Relaxed structures: P63/mmc BN(0001) on Cmce KO(110)

12 cells of BN(0001) on 2 of KO(110), with [11-20] along [1-10]; the film is strained by −1.2% and −4.1% in the plane and −1.6% along its normal. The learned potential PET-MAD placed the film on the substrate, for up to three pairs of terminations. DFT then relaxed up to 6 Å on each side of the interface, with the rest of the substrate held and the rest of the film rigid, and the same atoms of each slab alone.

The interface (72 B, 32 K, 72 N and 32 O atoms), relaxed in r2SCAN+rVV10:
208
Lattice="4.8002 0 0 0 12.847 0 0 0 50.4" pbc="T T F"
K 3.702 5.008 6.855
K 3.702 11.432 6.855
O 1.308 5.947 7.013
O 1.308 12.371 7.013
K 4.712 1.607 7.7
K 4.712 8.031 7.7
O 2.223 0.432 7.797
O 2.223 6.856 7.797
O 3.852 3.647 9.204
O 3.852 10.071 9.204
K 1.427 4.822 9.32
K 1.427 11.245 9.32
K 2.344 1.616 10.138
O 4.712 2.761 10.076
K 2.344 8.04 10.138
O 4.712 9.185 10.076
K 3.911 4.818 11.657
O 1.521 5.98 11.666
K 3.911 11.241 11.657
O 1.521 12.404 11.666
O 2.404 0.443 12.518
K 0.014 1.606 12.527
O 2.404 6.867 12.518
K 0.014 8.029 12.527
O 4.009 3.655 14.065
K 1.599 4.818 14.055
O 4.009 10.079 14.065
K 1.599 11.241 14.055
K 2.502 1.606 14.926
O 0.092 2.768 14.916
K 2.502 8.029 14.926
O 0.092 9.192 14.916
K 4.086 4.818 16.454
O 1.696 5.98 16.463
K 4.086 11.241 16.454
O 1.696 12.404 16.463
O 2.579 0.443 17.315
K 0.189 1.606 17.324
O 2.579 6.867 17.315
K 0.189 8.029 17.324
O 4.184 3.655 18.862
K 1.774 4.818 18.852
O 4.184 10.079 18.862
K 1.774 11.241 18.852
O 0.272 2.763 19.681
K 2.667 8.023 19.702
O 0.245 9.187 19.713
K 2.688 1.586 19.774
K 4.234 4.802 21.256
O 1.837 5.994 21.275
K 4.267 11.201 21.334
O 1.891 12.312 21.356
K 0.388 1.569 22.063
O 2.713 6.883 22.103
K 0.362 8.028 22.09
O 2.771 0.378 22.17
O 4.417 3.649 23.52
K 1.906 4.828 23.825
O 4.369 10.06 23.796
K 1.905 11.375 23.899
O 0.548 2.745 24.285
K 2.893 8.02 24.328
K 2.97 1.808 24.544
O 0.465 9.24 24.672
B 0.311 9.443 26.252
N 0.305 10.916 26.599
N 1.507 8.726 26.752
N 3.912 8.734 26.766
B 2.708 9.453 26.813
N 2.702 10.888 26.814
B 1.484 11.594 26.922
B 3.918 11.6 26.878
B 1.5 7.342 27.024
B 3.913 7.348 27.039
N 0.305 6.586 27.059
N 1.498 0.155 27.234
N 3.903 0.163 27.192
N 2.707 6.616 27.204
B 0.301 0.888 27.345
B 0.302 5.186 27.32
B 2.701 0.869 27.38
N 1.505 4.46 27.422
B 2.705 5.198 27.384
N 2.702 2.297 27.502
B 1.498 3.034 27.507
B 3.905 3.035 27.526
N 3.903 4.461 27.458
N 0.301 2.299 27.553
B 1.463 8.679 30.318
B 3.864 8.679 30.318
N 0.264 9.404 30.3
N 2.664 9.403 30.277
B 0.264 10.821 30.345
B 2.664 10.821 30.336
N 1.464 7.261 30.411
N 3.864 7.261 30.413
N 1.464 11.547 30.388
N 3.864 11.547 30.387
B 1.463 0.112 30.522
B 3.864 0.112 30.523
B 0.264 6.54 30.489
B 2.664 6.539 30.484
N 0.264 0.835 30.597
N 2.664 0.837 30.582
N 0.264 5.126 30.621
N 2.664 5.125 30.614
B 0.264 2.253 30.669
B 2.664 2.254 30.666
N 1.464 2.981 30.692
N 3.864 2.98 30.691
B 1.464 4.4 30.655
B 3.864 4.4 30.655
N 1.463 0.077 33.803
N 3.864 0.077 33.803
B 0.263 0.801 33.802
B 2.663 0.801 33.802
N 0.263 2.218 33.803
N 2.663 2.218 33.803
B 1.463 2.942 33.802
B 3.863 2.942 33.802
N 1.463 4.359 33.803
N 3.864 4.359 33.803
B 0.263 5.083 33.802
B 2.663 5.083 33.802
N 0.263 6.5 33.803
N 2.663 6.5 33.803
B 1.463 7.225 33.802
B 3.863 7.225 33.802
N 1.463 8.642 33.803
N 3.864 8.642 33.803
B 0.263 9.366 33.802
B 2.663 9.366 33.802
N 0.263 10.783 33.803
N 2.663 10.783 33.803
B 1.463 11.507 33.802
B 3.863 11.507 33.802
B 1.452 0.076 36.989
B 3.852 0.076 36.989
N 0.252 0.801 36.988
N 2.652 0.801 36.988
B 0.252 2.217 36.989
B 2.652 2.217 36.989
N 1.452 2.942 36.988
N 3.852 2.942 36.988
B 1.452 4.358 36.989
B 3.852 4.358 36.989
N 0.252 5.083 36.988
N 2.652 5.083 36.988
B 0.252 6.5 36.989
B 2.652 6.5 36.989
N 1.452 7.224 36.988
N 3.852 7.224 36.988
B 1.452 8.641 36.989
B 3.852 8.641 36.989
N 0.252 9.365 36.988
N 2.652 9.365 36.988
B 0.252 10.782 36.989
B 2.652 10.782 36.989
N 1.452 11.506 36.988
N 3.852 11.506 36.988
N 1.449 0.077 40.259
N 3.849 0.077 40.259
B 0.249 0.801 40.259
B 2.649 0.801 40.259
N 0.249 2.218 40.259
N 2.649 2.218 40.259
B 1.449 2.942 40.259
B 3.849 2.942 40.259
N 1.449 4.359 40.259
N 3.849 4.359 40.259
B 0.249 5.084 40.259
B 2.649 5.084 40.259
N 0.249 6.501 40.259
N 2.649 6.501 40.259
B 1.449 7.225 40.259
B 3.849 7.225 40.259
N 1.449 8.642 40.259
N 3.849 8.642 40.259
B 0.249 9.366 40.259
B 2.649 9.366 40.259
N 0.249 10.783 40.259
N 2.649 10.783 40.259
B 1.449 11.507 40.259
B 3.849 11.507 40.259
B 1.465 0.093 43.535
B 3.865 0.093 43.535
N 0.265 0.818 43.531
N 2.665 0.818 43.531
B 0.265 2.235 43.535
B 2.665 2.235 43.535
N 1.465 2.959 43.531
N 3.865 2.959 43.531
B 1.465 4.376 43.535
B 3.865 4.376 43.535
N 0.265 5.1 43.531
N 2.665 5.1 43.531
B 0.265 6.517 43.535
B 2.665 6.517 43.535
N 1.465 7.241 43.531
N 3.865 7.241 43.531
B 1.465 8.658 43.535
B 3.865 8.658 43.535
N 0.265 9.382 43.531
N 2.665 9.382 43.531
B 0.265 10.799 43.535
B 2.665 10.799 43.535
N 1.465 11.524 43.531
N 3.865 11.524 43.531

The strained slab of P63/mmc BN(0001) alone (72 B and 72 N atoms), relaxed in r2SCAN+rVV10:
144
Lattice="4.8002 0 0 0 12.847 0 0 0 30.24" pbc="T T F"
N 1.463 8.609 6.831
N 3.863 8.609 6.831
B 0.263 9.338 6.842
B 2.663 9.338 6.842
N 0.263 10.759 6.898
N 2.663 10.759 6.898
N 0.263 6.469 7.034
N 2.664 6.469 7.034
B 1.463 7.193 6.955
B 3.864 7.193 6.955
B 1.463 11.482 6.988
B 3.863 11.482 6.987
N 1.463 0.046 7.162
N 3.864 0.046 7.162
B 0.263 0.77 7.244
B 2.663 0.77 7.245
B 0.263 5.059 7.215
B 2.663 5.059 7.215
N 1.463 4.336 7.299
N 3.863 4.336 7.299
N 0.263 2.187 7.36
N 2.663 2.187 7.36
B 1.463 2.915 7.358
B 3.863 2.915 7.358
N 1.449 7.244 10.331
N 3.849 7.244 10.331
B 1.449 8.661 10.275
B 3.849 8.661 10.275
N 0.249 9.386 10.259
N 2.649 9.386 10.259
B 0.249 10.803 10.319
B 2.649 10.803 10.319
B 0.249 6.52 10.387
B 2.649 6.52 10.387
N 1.449 11.527 10.363
N 3.849 11.528 10.363
B 1.449 0.095 10.463
B 3.849 0.096 10.463
N 0.249 0.819 10.512
N 2.649 0.819 10.512
B 1.449 4.381 10.524
B 3.85 4.381 10.524
N 0.249 5.106 10.491
N 2.649 5.106 10.491
B 0.249 2.237 10.556
B 2.649 2.237 10.556
N 1.449 2.963 10.567
N 3.85 2.963 10.567
N 1.453 0.089 13.708
N 3.853 0.089 13.708
B 0.253 0.813 13.707
B 2.653 0.813 13.707
N 0.253 2.23 13.708
N 2.653 2.23 13.708
B 1.452 2.954 13.707
B 3.853 2.954 13.707
N 1.453 4.371 13.708
N 3.853 4.371 13.708
B 0.253 5.096 13.707
B 2.653 5.096 13.707
N 0.253 6.512 13.708
N 2.653 6.512 13.708
B 1.452 7.237 13.707
B 3.853 7.237 13.707
N 1.453 8.654 13.708
N 3.853 8.654 13.708
B 0.253 9.378 13.707
B 2.653 9.378 13.707
N 0.253 10.795 13.708
N 2.653 10.795 13.708
B 1.452 11.519 13.707
B 3.853 11.519 13.707
B 1.441 0.088 16.894
B 3.841 0.088 16.894
N 0.241 0.813 16.893
N 2.641 0.813 16.893
B 0.241 2.229 16.894
B 2.641 2.229 16.894
N 1.441 2.954 16.893
N 3.841 2.954 16.893
B 1.441 4.37 16.894
B 3.841 4.37 16.894
N 0.241 5.095 16.893
N 2.641 5.095 16.893
B 0.241 6.512 16.894
B 2.641 6.512 16.894
N 1.441 7.236 16.893
N 3.841 7.236 16.893
B 1.441 8.653 16.894
B 3.841 8.653 16.894
N 0.241 9.377 16.893
N 2.641 9.377 16.893
B 0.241 10.794 16.894
B 2.641 10.794 16.894
N 1.441 11.519 16.893
N 3.841 11.519 16.893
N 1.438 0.089 20.164
N 3.838 0.089 20.164
B 0.238 0.813 20.163
B 2.638 0.813 20.163
N 0.238 2.23 20.164
N 2.638 2.23 20.164
B 1.438 2.955 20.163
B 3.838 2.955 20.163
N 1.438 4.372 20.164
N 3.838 4.372 20.164
B 0.238 5.096 20.163
B 2.638 5.096 20.163
N 0.238 6.513 20.164
N 2.638 6.513 20.164
B 1.438 7.237 20.163
B 3.838 7.237 20.163
N 1.438 8.654 20.164
N 3.838 8.654 20.164
B 0.238 9.378 20.163
B 2.638 9.378 20.163
N 0.238 10.795 20.164
N 2.638 10.795 20.164
B 1.438 11.519 20.163
B 3.838 11.519 20.163
B 1.454 0.106 23.44
B 3.854 0.106 23.44
N 0.254 0.83 23.436
N 2.654 0.83 23.436
B 0.254 2.247 23.44
B 2.654 2.247 23.44
N 1.454 2.971 23.436
N 3.854 2.971 23.436
B 1.454 4.388 23.44
B 3.854 4.388 23.44
N 0.254 5.112 23.436
N 2.654 5.112 23.436
B 0.254 6.529 23.44
B 2.654 6.529 23.44
N 1.454 7.253 23.436
N 3.854 7.253 23.436
B 1.454 8.67 23.44
B 3.854 8.67 23.44
N 0.254 9.395 23.436
N 2.654 9.395 23.436
B 0.254 10.811 23.44
B 2.654 10.811 23.44
N 1.454 11.536 23.436
N 3.854 11.536 23.436
